Relaxed structures from a DFT study of a vacancy of O at the 180° domain wall on (010) in polar orthorhombic (Pca21) Hf0.5Zr0.5O2

They can include metastable forms and reference structures, such as a clean host or a free molecule. Learned potentials proposed many of the starting structures, and made any amorphous part.

The defect with the wall at one place (Hf36O143Zr36), relaxed in r2SCAN+rVV10:
215
Lattice="5.0629 5.2509 0 -5.0629 5.2509 0 -0.0001 0.0004 45.5355" pbc="T T T"
O -1.262 4.112 0.006
O 3.801 4.112 0.006
O -3.81 6.328 0.011
O 1.253 6.328 0.011
Hf 0.045 2.567 1.204
Zr -2.446 5.356 1.229
Zr 2.618 5.356 1.229
Hf 0.045 7.818 1.204
O 1.769 1.964 2.234
O 1.769 7.215 2.235
O -0.758 0.823 2.274
O -0.759 6.074 2.274
O -0.834 3.483 2.788
O -3.367 4.553 2.837
O 1.696 4.554 2.838
O -0.835 8.734 2.788
Zr -2.546 2.807 3.881
Zr 2.517 2.807 3.881
Hf -0.017 5.146 3.899
Hf -0.017 10.397 3.899
O -1.254 1.473 4.897
O -3.8 6.485 4.895
O 1.262 6.485 4.895
O -1.254 6.724 4.898
O 1.26 3.867 5.248
O -1.254 4.088 5.246
O 3.809 4.088 5.246
O 1.26 9.118 5.247
Hf 0 2.508 6.252
Zr -2.53 5.445 6.259
Zr 2.533 5.445 6.26
Hf 0 7.759 6.252
O 1.805 1.982 7.244
O 1.805 7.233 7.244
O -0.716 0.77 7.27
O -0.716 6.021 7.27
O -0.716 3.396 7.927
O -0.716 8.647 7.927
O -3.258 4.607 7.954
O 1.805 4.607 7.954
Zr -2.529 2.818 8.941
Zr 2.534 2.818 8.941
Hf 0.001 5.133 8.947
Hf 0.001 10.384 8.947
O -1.251 1.461 9.951
O -3.799 6.491 9.95
O 1.264 6.491 9.95
O -1.251 6.712 9.951
O 1.264 3.858 10.302
O -1.252 4.096 10.3
O 3.811 4.096 10.3
O 1.264 9.109 10.302
Hf -0.013 2.518 11.3
Zr -2.542 5.43 11.319
Zr 2.521 5.43 11.32
Hf -0.013 7.769 11.3
O 1.701 1.926 12.36
O -0.828 6.104 12.41
O 4.235 6.104 12.41
O 1.701 7.177 12.36
O -0.753 3.446 12.923
O -0.753 8.697 12.923
O -3.288 4.586 12.964
O 1.775 4.586 12.964
Zr -2.437 2.724 13.97
Zr 2.626 2.725 13.97
Hf 0.05 5.188 13.996
Hf 0.05 10.439 13.996
O -1.25 1.479 15.187
O 1.26 3.695 15.185
O -1.255 4.182 15.225
O 3.808 4.182 15.224
O -3.804 6.398 15.222
O 1.259 6.397 15.222
O -1.249 6.73 15.187
O 1.259 8.946 15.185
Hf -0.044 2.69 16.416
Zr -2.621 5.151 16.442
Zr 2.443 5.151 16.442
Hf -0.045 7.941 16.416
O -1.771 3.289 17.445
O -1.772 8.539 17.444
O 0.757 4.432 17.485
O 0.756 9.683 17.485
O 0.835 1.773 18.001
O 0.835 7.024 18.001
O -1.694 5.95 18.051
O 3.369 5.95 18.051
Hf 0.021 0.109 19.113
Hf 0.021 5.36 19.112
Zr -2.512 7.696 19.093
Zr 2.551 7.696 19.093
O 1.259 3.783 20.107
O -1.257 4.016 20.105
O 3.806 4.016 20.103
O 1.259 9.033 20.106
O -1.255 1.382 20.462
O -3.803 6.42 20.461
O 1.26 6.419 20.46
O -1.254 6.633 20.461
Hf 0.006 2.748 21.464
Zr -2.528 5.056 21.47
Zr 2.536 5.056 21.47
Hf 0.006 7.998 21.463
O -1.812 3.262 22.447
O -1.813 8.511 22.442
O 0.711 4.49 22.473
O 0.706 9.744 22.468
O 0.717 1.865 23.149
O 0.721 7.112 23.145
O -1.805 5.888 23.172
O 3.262 5.889 23.174
Hf 0.022 0.127 24.161
Hf 0.019 5.379 24.162
Zr -2.515 7.68 24.154
Zr 2.55 7.672 24.154
O 1.269 3.81 25.145
O -1.24 3.985 25.14
O 3.82 3.992 25.122
O 1.273 9.059 25.127
O -1.243 1.363 25.532
O -3.792 6.441 25.534
O 1.269 6.433 25.531
O -1.244 6.613 25.513
Hf 0.017 2.751 26.506
Zr -2.515 5.046 26.502
Zr 2.555 5.047 26.513
Hf 0.01 8.006 26.499
O -1.832 8.497 27.447
O -1.818 3.258 27.484
O 0.711 4.486 27.529
O 0.7 9.755 27.483
O 0.679 1.869 28.23
O -1.795 5.893 28.199
O 3.221 5.888 28.233
O 0.694 7.136 28.206
Hf 0.046 0.114 29.205
Hf 0.002 5.388 29.188
Zr -2.547 7.675 29.188
Zr 2.559 7.666 29.194
O 1.255 3.768 30.211
O -1.265 4.012 30.165
O 3.802 3.99 30.166
O 1.26 9.079 30.163
O -1.182 1.357 30.571
O 1.257 6.438 30.569
O -1.329 6.629 30.591
Zr 2.548 5.048 31.544
Zr -2.555 5.097 31.516
Hf -0.005 8.027 31.53
Hf -0.034 2.804 31.563
O -1.874 3.268 32.499
O -1.821 8.535 32.528
O 0.653 9.793 32.503
O 0.692 4.527 32.556
O 0.718 1.866 33.186
O 0.668 7.157 33.238
O -1.841 5.894 33.264
O 3.222 5.907 33.256
Hf -0.011 0.142 34.228
Hf -0.011 5.404 34.238
Zr -2.531 7.684 34.228
Zr 2.516 7.694 34.228
O 1.247 3.821 35.208
O -1.27 4.006 35.206
O 3.794 4.008 35.21
O 1.243 9.084 35.201
O -1.266 1.383 35.594
O -3.819 6.451 35.587
O 1.248 6.455 35.601
O -1.27 6.635 35.611
Hf -0.006 2.769 36.572
Zr -2.539 5.07 36.581
Zr 2.525 5.067 36.58
Hf -0.004 8.024 36.577
O -1.829 3.281 37.557
O 0.694 4.507 37.586
O -1.824 8.534 37.563
O 0.696 9.759 37.586
O 0.69 1.882 38.26
O -1.834 5.903 38.29
O 3.231 5.906 38.286
O 0.687 7.135 38.264
Hf -0.014 0.139 39.272
Hf -0.014 5.389 39.272
Zr -2.546 7.697 39.266
Zr 2.517 7.698 39.265
O 1.241 3.809 40.272
O -1.274 4.022 40.271
O 3.79 4.024 40.272
O 1.241 9.061 40.272
O -1.274 1.406 40.628
O -3.821 6.424 40.627
O 1.243 6.424 40.626
O -1.274 6.657 40.63
Hf 0.005 2.749 41.624
Zr -2.529 5.086 41.642
Zr 2.534 5.086 41.642
Hf 0.005 8 41.623
O -1.713 3.337 42.68
O -4.245 4.415 42.73
O 0.817 4.415 42.729
O -1.712 8.589 42.681
O 0.744 1.823 43.25
O 0.743 7.073 43.25
O -1.784 5.927 43.289
O 3.279 5.928 43.288
Hf -0.057 0.076 44.319
Zr 2.434 2.536 44.295
Hf -0.057 5.327 44.319
Zr 2.434 7.787 44.294
O -1.263 1.565 45.51
O 1.247 3.781 45.512
O -1.263 6.816 45.511
O 1.248 9.032 45.513

The defect with the wall at one place (Hf36O143Zr36), relaxed in r2SCAN+rVV10:
215
Lattice="5.0629 5.2509 0 -5.0629 5.2509 0 -0.0001 0.0004 45.5355" pbc="T T T"
O -1.296 4.101 0.025
O 3.767 4.101 0.025
O -3.848 6.317 0.026
O 1.215 6.317 0.026
Hf 0.007 2.557 1.216
Zr -2.481 5.348 1.242
Zr 2.582 5.348 1.242
Hf 0.007 7.808 1.216
O 1.735 1.959 2.246
O 1.735 7.21 2.246
O -0.794 6.065 2.287
O 4.27 6.065 2.286
O -0.867 3.473 2.805
O -0.867 8.724 2.805
O -3.401 4.549 2.854
O 1.662 4.549 2.854
Zr -2.584 2.802 3.894
Zr 2.48 2.802 3.893
Hf -0.054 5.138 3.913
Hf -0.054 10.389 3.913
O -1.292 1.464 4.908
O -3.838 6.482 4.906
O 1.224 6.482 4.907
O -1.291 6.715 4.91
O 1.224 3.865 5.264
O -1.291 4.079 5.263
O 3.772 4.078 5.264
O 1.224 9.117 5.264
Hf -0.036 2.499 6.263
Zr -2.566 5.443 6.27
Zr 2.497 5.442 6.27
Hf -0.036 7.751 6.265
O 1.783 1.986 7.247
O 1.784 7.237 7.246
O -0.738 6.008 7.275
O 4.327 6.005 7.272
O -0.746 3.385 7.946
O -3.288 4.61 7.976
O 1.777 4.61 7.976
O -0.742 8.635 7.952
Zr -2.575 2.826 8.953
Zr 2.488 2.822 8.955
Hf -0.043 5.12 8.963
Hf -0.044 10.373 8.963
O -1.296 1.439 9.929
O -3.84 6.507 9.94
O 1.219 6.511 9.935
O -1.299 6.69 9.942
O 1.22 3.879 10.329
O -1.297 4.064 10.322
O 3.767 4.061 10.331
O 1.223 9.141 10.336
Hf -0.048 2.487 11.298
Zr -2.568 5.448 11.313
Zr 2.492 5.453 11.308
Hf -0.036 7.746 11.301
O 1.761 1.976 12.306
O -0.728 6.009 12.307
O 4.337 5.995 12.3
O 1.804 7.258 12.274
O -0.747 3.384 12.981
O 1.781 4.627 13.012
O -0.692 8.624 13.013
O -3.244 4.65 13.062
Zr -2.57 2.828 13.997
Zr 2.501 2.84 13.978
Hf -0.059 5.103 13.999
Hf -0.031 10.382 14.017
O -1.228 1.428 14.945
O 1.215 6.496 14.966
O -1.363 6.667 14.969
O 1.21 3.83 15.336
O -1.3 4.043 15.365
O 3.763 4.062 15.369
O 1.208 9.138 15.369
Hf -0.042 2.477 16.346
Zr -2.619 5.424 16.332
Hf -0.068 7.721 16.336
Zr 2.487 5.437 16.351
O 1.786 1.974 17.279
O -0.719 5.995 17.334
O 1.789 7.24 17.3
O 4.3 5.993 17.353
O -0.735 3.355 18.049
O 1.77 4.596 18.039
O -0.75 8.614 18.026
O -3.293 4.605 18.076
Zr -2.588 2.815 19.028
Zr 2.47 2.805 19.021
Hf -0.064 5.108 19.03
Hf -0.06 10.352 19.04
O 1.202 1.25 20
O -1.315 1.424 20.016
O 1.203 6.497 20.002
O -1.316 6.675 20.006
O 1.204 3.87 20.393
O 3.744 4.045 20.394
O -1.316 4.053 20.405
O 1.199 9.122 20.412
Hf -0.061 2.486 21.373
Zr -2.595 5.436 21.381
Zr 2.471 5.436 21.379
Hf -0.063 7.73 21.374
O 1.76 1.972 22.358
O -0.762 5.995 22.387
O 4.304 5.995 22.387
O 1.758 7.22 22.362
O -0.751 3.367 23.065
O -3.291 4.599 23.092
O 1.768 4.598 23.088
O -0.752 8.62 23.062
Zr -2.58 2.804 24.065
Zr 2.483 2.805 24.065
Hf -0.05 5.113 24.072
Hf -0.049 10.364 24.072
O -1.304 1.442 25.073
O -3.852 6.48 25.072
O 1.211 6.479 25.073
O -1.304 6.693 25.073
O 1.211 3.845 25.43
O -1.305 4.079 25.428
O 3.757 4.079 25.426
O 1.211 9.096 25.43
Hf -0.067 2.502 26.423
Zr -2.596 5.417 26.441
Zr 2.467 5.417 26.442
Hf -0.067 7.753 26.423
O 1.648 1.913 27.483
O -0.881 6.089 27.533
O 4.182 6.089 27.532
O 1.648 7.164 27.483
O -0.802 3.43 28.05
O -0.803 8.682 28.049
O -3.338 4.574 28.089
O 1.725 4.574 28.089
Zr -2.491 2.714 29.093
Zr 2.572 2.714 29.093
Hf -0.001 5.175 29.119
Hf -0.001 10.426 29.119
O -1.304 1.47 30.313
O 1.208 3.685 30.311
O -1.308 4.173 30.348
O 3.755 4.173 30.348
O -3.858 6.388 30.344
O 1.205 6.388 30.345
O -1.304 6.721 30.313
O 1.207 8.936 30.311
Hf -0.099 2.682 31.539
Hf -0.099 7.933 31.539
Zr -2.672 5.145 31.565
Zr 2.391 5.145 31.565
O -1.821 3.286 32.571
O 0.706 4.425 32.611
O -1.821 8.537 32.571
O 0.706 9.676 32.611
O 0.783 1.767 33.124
O 0.783 7.018 33.124
O -1.747 5.947 33.174
O 3.316 5.947 33.173
Hf -0.034 0.103 34.234
Hf -0.034 5.354 34.234
Zr -2.568 7.693 34.216
Zr 2.495 7.693 34.216
O 1.204 3.777 35.234
O -1.312 4.015 35.232
O 3.751 4.015 35.232
O 1.204 9.028 35.234
O -1.311 1.382 35.584
O -3.859 6.412 35.583
O 1.204 6.412 35.583
O -1.311 6.633 35.584
Hf -0.048 2.741 36.588
Zr -2.582 5.056 36.595
Zr 2.481 5.056 36.595
Hf -0.048 7.992 36.588
O -1.853 3.268 37.581
O 0.668 4.479 37.607
O -1.853 8.519 37.581
O 0.668 9.73 37.607
O 0.669 1.854 38.264
O -1.853 5.893 38.291
O 3.21 5.893 38.291
O 0.669 7.105 38.264
Hf -0.047 0.117 39.283
Hf -0.047 5.368 39.283
Zr -2.58 7.681 39.276
Zr 2.483 7.682 39.276
O 1.207 3.788 40.288
O -1.309 4.008 40.287
O 3.754 4.008 40.287
O 1.207 9.039 40.288
O -1.309 1.391 40.639
O -3.856 6.403 40.637
O 1.207 6.404 40.637
O -1.309 6.642 40.639
Hf -0.031 2.731 41.636
Hf -0.031 7.981 41.636
Zr -2.564 5.07 41.655
Zr 2.498 5.07 41.655
O -1.743 3.322 42.697
O 0.786 4.395 42.747
O -1.743 8.574 42.697
O 0.786 9.646 42.747
O 0.711 1.803 43.261
O -1.818 5.912 43.301
O 3.245 5.912 43.301
O 0.711 7.054 43.261
Zr 2.396 2.523 44.306
Hf -0.091 5.312 44.332
Hf 4.971 5.312 44.332
Zr 2.396 7.774 44.306
O -1.3 1.554 45.522
O 1.212 3.769 45.525
O -1.299 6.805 45.522
O 1.212 9.02 45.526

The defect with the wall at one place (Hf36O143Zr36), relaxed in r2SCAN+rVV10:
215
Lattice="5.0629 5.2509 0 -5.0629 5.2509 0 -0.0001 0.0004 45.5355" pbc="T T T"
O -1.255 4.108 0.009
O 3.808 4.107 0.009
O -3.806 6.322 0.014
O 1.258 6.322 0.014
Hf 0.05 2.562 1.206
Zr -2.44 5.351 1.231
Zr 2.624 5.351 1.231
Hf 0.05 7.812 1.206
O 1.774 1.958 2.237
O 1.774 7.209 2.237
O -0.754 0.819 2.277
O -0.753 6.07 2.277
O -0.829 3.478 2.789
O -3.362 4.548 2.839
O 1.701 4.548 2.839
O -0.829 8.729 2.789
Zr -2.539 2.801 3.882
Zr 2.524 2.801 3.882
Hf -0.01 5.141 3.9
Hf -0.01 10.392 3.901
O -1.246 1.468 4.9
O -3.793 6.479 4.897
O 1.27 6.479 4.897
O -1.247 6.719 4.9
O 1.269 3.862 5.25
O -1.246 4.083 5.248
O 3.817 4.083 5.248
O 1.269 9.113 5.25
Hf 0.008 2.502 6.254
Zr -2.522 5.439 6.261
Zr 2.541 5.439 6.261
Hf 0.008 7.753 6.254
O 1.813 1.976 7.246
O 1.814 7.227 7.246
O -0.708 0.765 7.273
O -0.707 6.015 7.272
O -0.707 3.39 7.929
O -0.707 8.642 7.928
O -3.248 4.601 7.956
O 1.814 4.601 7.956
Zr -2.519 2.812 8.942
Zr 2.543 2.813 8.941
Hf 0.01 5.127 8.948
Hf 0.011 10.378 8.949
O -1.242 6.707 9.95
O -1.241 1.456 9.956
O -3.789 6.486 9.953
O 1.274 6.485 9.951
O 1.274 3.852 10.306
O -1.242 4.09 10.302
O 3.82 4.092 10.3
O 1.275 9.103 10.305
Hf -0.003 2.513 11.303
Zr -2.53 5.425 11.32
Zr 2.53 5.424 11.322
Hf -0.004 7.762 11.3
O 1.708 1.917 12.366
O -0.813 6.094 12.403
O 4.24 6.102 12.418
O 1.708 7.17 12.363
O -0.743 3.44 12.928
O -0.745 8.695 12.918
O -3.273 4.581 12.967
O 1.783 4.582 12.967
Zr -2.425 2.712 13.971
Hf -4.996 5.181 13.995
Hf 0.059 5.184 14
Zr -2.429 7.977 13.97
O -1.244 1.473 15.201
O 1.265 3.691 15.191
O -1.241 4.17 15.232
O 3.823 4.178 15.215
O -3.8 6.395 15.239
O 1.265 6.385 15.236
O -1.239 6.72 15.165
O 1.27 8.933 15.18
Hf -0.037 2.683 16.419
Zr -2.61 5.137 16.438
Zr 2.467 5.139 16.449
Hf -0.043 7.931 16.414
O -1.787 8.52 17.408
O -1.767 3.289 17.453
O 0.774 4.419 17.512
O 0.753 9.689 17.465
O 0.797 1.776 18.044
O -1.669 5.961 18.022
O 0.827 7.038 18.018
O 3.347 5.947 18.068
Hf 0.057 0.092 19.121
Hf 0.008 5.362 19.096
Zr -2.546 7.697 19.084
Zr 2.567 7.683 19.095
O 1.244 3.729 20.147
O -1.275 4.038 20.097
O 3.791 4.014 20.097
O 1.249 9.044 20.098
O -1.187 1.374 20.464
O 1.247 6.414 20.463
O -1.339 6.644 20.486
Zr -2.565 5.106 21.434
Hf -0.052 2.797 21.494
Zr 2.536 5.049 21.466
Hf -0.017 8.017 21.453
O -1.878 3.271 22.428
O 0.653 9.787 22.428
O 0.694 4.521 22.483
O -1.82 8.537 22.455
O 0.725 1.858 23.103
O -1.831 5.901 23.175
O 3.232 5.912 23.166
O 0.677 7.148 23.151
Hf -0.013 0.137 24.147
Zr -2.533 7.683 24.149
Zr 2.513 7.692 24.149
Hf -0.014 5.4 24.16
O 1.243 3.819 25.129
O -1.274 4.005 25.127
O 3.791 4.006 25.131
O 1.239 9.081 25.122
O -1.27 1.379 25.514
O -3.823 6.45 25.509
O 1.244 6.454 25.523
O -1.274 6.631 25.532
Hf -0.011 2.768 26.493
Zr -2.544 5.066 26.5
Zr 2.52 5.063 26.5
Hf -0.009 8.024 26.497
O -1.844 3.272 27.47
O 0.68 4.512 27.499
O -1.839 8.525 27.475
O 0.681 9.764 27.498
O 0.682 1.885 28.187
O -1.841 5.896 28.217
O 3.224 5.898 28.213
O 0.679 7.138 28.191
Hf -0.008 0.144 29.195
Hf -0.008 5.394 29.195
Zr -2.539 7.688 29.189
Zr 2.523 7.688 29.187
O 1.247 3.824 30.168
O -1.269 4.002 30.166
O 3.794 4.003 30.167
O 1.247 9.075 30.168
O -1.269 1.377 30.561
O -3.816 6.449 30.561
O 1.248 6.449 30.56
O -1.269 6.628 30.563
Hf -0.006 2.767 31.535
Zr -2.538 5.062 31.542
Zr 2.525 5.062 31.542
Hf -0.005 8.019 31.535
O -1.836 3.27 32.513
O 0.685 4.509 32.54
O -1.836 8.521 32.513
O 0.685 9.76 32.54
O 0.685 1.884 33.229
O 0.685 7.135 33.229
O -1.835 5.895 33.256
O 3.228 5.895 33.256
Hf -0.004 0.141 34.236
Hf -0.004 5.392 34.236
Zr -2.536 7.687 34.228
Zr 2.527 7.687 34.228
O 1.251 3.821 35.211
O -1.265 4.002 35.209
O 3.798 4.002 35.209
O 1.251 9.072 35.211
O -1.265 1.378 35.602
O -3.811 6.445 35.6
O 1.251 6.445 35.6
O -1.265 6.629 35.602
Hf 0 2.764 36.576
Zr -2.533 5.062 36.584
Zr 2.53 5.062 36.584
Hf 0 8.014 36.576
O -1.82 3.275 37.563
O 0.701 4.5 37.589
O -1.82 8.526 37.563
O 0.701 9.751 37.59
O 0.694 1.877 38.264
O -1.826 5.898 38.291
O 3.237 5.898 38.291
O 0.694 7.128 38.264
Hf -0.008 0.132 39.274
Hf -0.008 5.383 39.274
Zr -2.54 7.691 39.268
Zr 2.523 7.692 39.268
O 1.248 3.803 40.275
O -1.267 4.017 40.273
O 3.796 4.017 40.274
O 1.248 9.054 40.275
O -1.268 1.4 40.632
O -3.815 6.418 40.629
O 1.248 6.418 40.629
O -1.268 6.651 40.632
Hf 0.011 2.743 41.626
Zr -2.523 5.08 41.644
Zr 2.54 5.08 41.644
Hf 0.011 7.994 41.626
O -1.705 3.332 42.684
O -4.238 4.408 42.733
O 0.825 4.408 42.733
O -1.705 8.584 42.684
O 0.75 1.816 43.251
O -1.777 5.922 43.291
O 3.285 5.922 43.291
O 0.75 7.067 43.252
Hf -0.051 0.071 44.321
Zr 2.44 2.531 44.296
Hf -0.051 5.321 44.321
Zr 2.439 7.782 44.296
O -1.258 1.56 45.513
O 1.254 3.775 45.515
O -1.258 6.811 45.513
O 1.254 9.026 45.516

The defect with the wall at one place (Hf36O143Zr36), relaxed in r2SCAN+rVV10:
215
Lattice="5.0629 5.2509 0 -5.0629 5.2509 0 -0.0001 0.0004 45.5355" pbc="T T T"
O -1.256 4.106 0.01
O 3.807 4.106 0.01
O -3.807 6.323 0.013
O 1.256 6.323 0.013
Hf 0.049 2.561 1.204
Zr -2.441 5.352 1.229
Zr 2.622 5.352 1.229
Hf 0.049 7.812 1.204
O 1.776 1.961 2.233
O 1.776 7.212 2.233
O -0.751 0.816 2.273
O -0.752 6.067 2.273
O -0.827 3.475 2.791
O -3.361 4.551 2.84
O 1.702 4.551 2.84
O -0.827 8.726 2.791
Zr -2.543 2.804 3.881
Zr 2.52 2.804 3.881
Hf -0.013 5.14 3.899
Hf -0.013 10.391 3.899
O -1.251 1.466 4.894
O -3.797 6.483 4.892
O 1.265 6.483 4.892
O -1.251 6.717 4.895
O 1.264 3.867 5.25
O -1.25 4.08 5.249
O 3.812 4.08 5.248
O 1.264 9.118 5.25
Hf 0.005 2.501 6.249
Hf 0.005 7.752 6.249
Zr -2.525 5.443 6.256
Zr 2.538 5.443 6.256
O 1.823 1.986 7.232
O 1.823 7.236 7.233
O -0.698 0.757 7.259
O -0.698 6.008 7.259
O -0.704 3.385 7.933
O -0.705 8.636 7.933
O -3.246 4.609 7.959
O 1.817 4.609 7.96
Zr -2.533 2.821 8.939
Zr 2.53 2.821 8.939
Hf -0.003 5.121 8.946
Hf -0.003 10.372 8.947
O -1.255 1.441 9.924
O -3.801 6.505 9.921
O 1.262 6.505 9.924
O -1.254 6.691 9.925
O 1.262 3.88 10.312
O -1.254 4.067 10.31
O 3.808 4.065 10.311
O 1.261 9.13 10.312
Hf -0.001 2.495 11.288
Zr -2.532 5.448 11.295
Zr 2.531 5.446 11.295
Hf -0.001 7.745 11.288
O -0.698 0.755 12.296
O 1.822 1.985 12.273
O -0.703 6.01 12.305
O 1.819 7.233 12.275
O -0.694 3.382 12.975
O -3.238 4.609 13
O 1.83 4.609 13.004
O -0.693 8.629 12.979
Zr -2.523 2.821 13.976
Zr 2.543 2.813 13.982
Hf 0.011 5.125 13.987
Hf 0.007 10.374 13.983
O -1.249 1.447 14.97
O -3.793 6.492 14.973
O 1.27 6.494 14.989
O -1.242 6.703 15.001
O 1.272 3.859 15.342
O -1.246 4.09 15.338
O 3.819 4.083 15.346
O 1.271 9.111 15.346
Hf -0.01 2.503 16.325
Zr 2.535 5.431 16.349
Hf 0.001 7.768 16.341
Zr -2.54 5.43 16.357
O -0.803 0.833 17.411
O 1.701 1.924 17.381
O 1.724 7.175 17.393
O -0.832 6.119 17.484
O -0.748 3.446 17.944
O -3.265 4.595 18.007
O 1.79 4.577 18.006
O -0.698 8.686 17.986
Zr -2.442 2.755 19.001
Hf 0.073 5.151 19.013
Zr -2.418 7.971 18.987
Hf -5.012 5.209 19.051
O -1.145 1.495 20.14
O 1.252 3.611 20.229
O 1.256 8.975 20.227
O -1.253 4.199 20.251
O 3.793 4.196 20.265
O 1.251 6.397 20.253
O -1.363 6.742 20.331
Zr -2.627 5.205 21.448
Hf -0.093 2.702 21.479
Zr 2.414 5.121 21.498
Hf -0.058 7.979 21.467
O -1.825 3.294 22.463
O 0.731 4.445 22.522
O -1.781 8.572 22.507
O 0.729 9.704 22.52
O 0.844 1.779 23.024
O 0.804 7.038 23.044
O -1.723 5.957 23.122
O 3.364 5.982 23.055
Hf 0.004 0.118 24.142
Zr -2.525 7.694 24.14
Zr 2.522 7.713 24.128
Hf -0.008 5.376 24.157
O 1.238 3.794 25.143
O -1.278 4.023 25.14
O 3.788 4.03 25.144
O 1.239 9.049 25.144
O -1.278 1.394 25.486
O -3.825 6.43 25.498
O 1.24 6.435 25.498
O -1.272 6.639 25.521
Hf -0.016 2.756 26.496
Zr -2.548 5.066 26.509
Zr 2.514 5.067 26.504
Hf -0.013 8.014 26.505
O -1.835 3.272 27.48
O 0.685 4.503 27.506
O -1.833 8.526 27.484
O 0.69 9.755 27.511
O 0.696 1.876 28.183
O -1.828 5.897 28.216
O 3.24 5.902 28.207
O 0.695 7.125 28.185
Hf -0.004 0.139 29.199
Hf -0.004 5.388 29.197
Zr -2.536 7.687 29.19
Zr 2.528 7.687 29.19
O 1.249 3.819 30.172
O -1.266 4.001 30.171
O 3.796 4.002 30.171
O 1.25 9.07 30.173
O -1.267 1.375 30.563
O -3.813 6.445 30.563
O 1.25 6.445 30.561
O -1.266 6.626 30.565
Hf -0.004 2.764 31.538
Zr -2.536 5.06 31.545
Zr 2.527 5.06 31.545
Hf -0.003 8.015 31.538
O -1.834 3.268 32.517
O 0.687 4.506 32.543
O -1.834 8.519 32.517
O 0.687 9.757 32.543
O 0.688 1.881 33.232
O 0.688 7.131 33.231
O -1.833 5.893 33.259
O 3.23 5.893 33.258
Hf -0.002 0.138 34.238
Hf -0.002 5.389 34.238
Zr -2.534 7.684 34.231
Zr 2.529 7.684 34.231
O 1.253 3.819 35.213
O -1.263 4 35.211
O 3.8 4 35.211
O 1.253 9.069 35.213
O -1.264 1.375 35.604
O -3.81 6.443 35.602
O 1.253 6.443 35.602
O -1.263 6.626 35.604
Hf 0.001 2.761 36.578
Zr -2.532 5.06 36.585
Zr 2.531 5.06 36.585
Hf 0.001 8.012 36.578
O -1.82 3.273 37.564
O 0.701 4.498 37.591
O -1.82 8.524 37.564
O 0.701 9.749 37.591
O 0.694 1.875 38.266
O -1.827 5.896 38.293
O 3.236 5.896 38.293
O 0.694 7.126 38.266
Hf -0.007 0.131 39.275
Hf -0.007 5.382 39.275
Zr -2.54 7.69 39.269
Zr 2.523 7.69 39.269
O 1.248 3.802 40.275
O -1.267 4.015 40.274
O 3.796 4.015 40.274
O 1.248 9.053 40.275
O -1.268 1.399 40.633
O -3.815 6.417 40.63
O 1.248 6.417 40.63
O -1.268 6.65 40.633
Hf 0.011 2.742 41.625
Zr -2.523 5.078 41.644
Zr 2.54 5.078 41.644
Hf 0.011 7.993 41.625
O -1.706 3.331 42.684
O -4.239 4.407 42.733
O 0.824 4.407 42.733
O -1.706 8.582 42.684
O 0.748 1.815 43.252
O -1.78 5.92 43.291
O 3.283 5.92 43.291
O 0.748 7.066 43.252
Hf -0.052 0.07 44.32
Zr 2.438 2.53 44.295
Hf -0.052 5.321 44.32
Zr 2.438 7.781 44.295
O -1.259 1.559 45.511
O 1.253 3.776 45.514
O -1.259 6.81 45.511
O 1.253 9.027 45.514
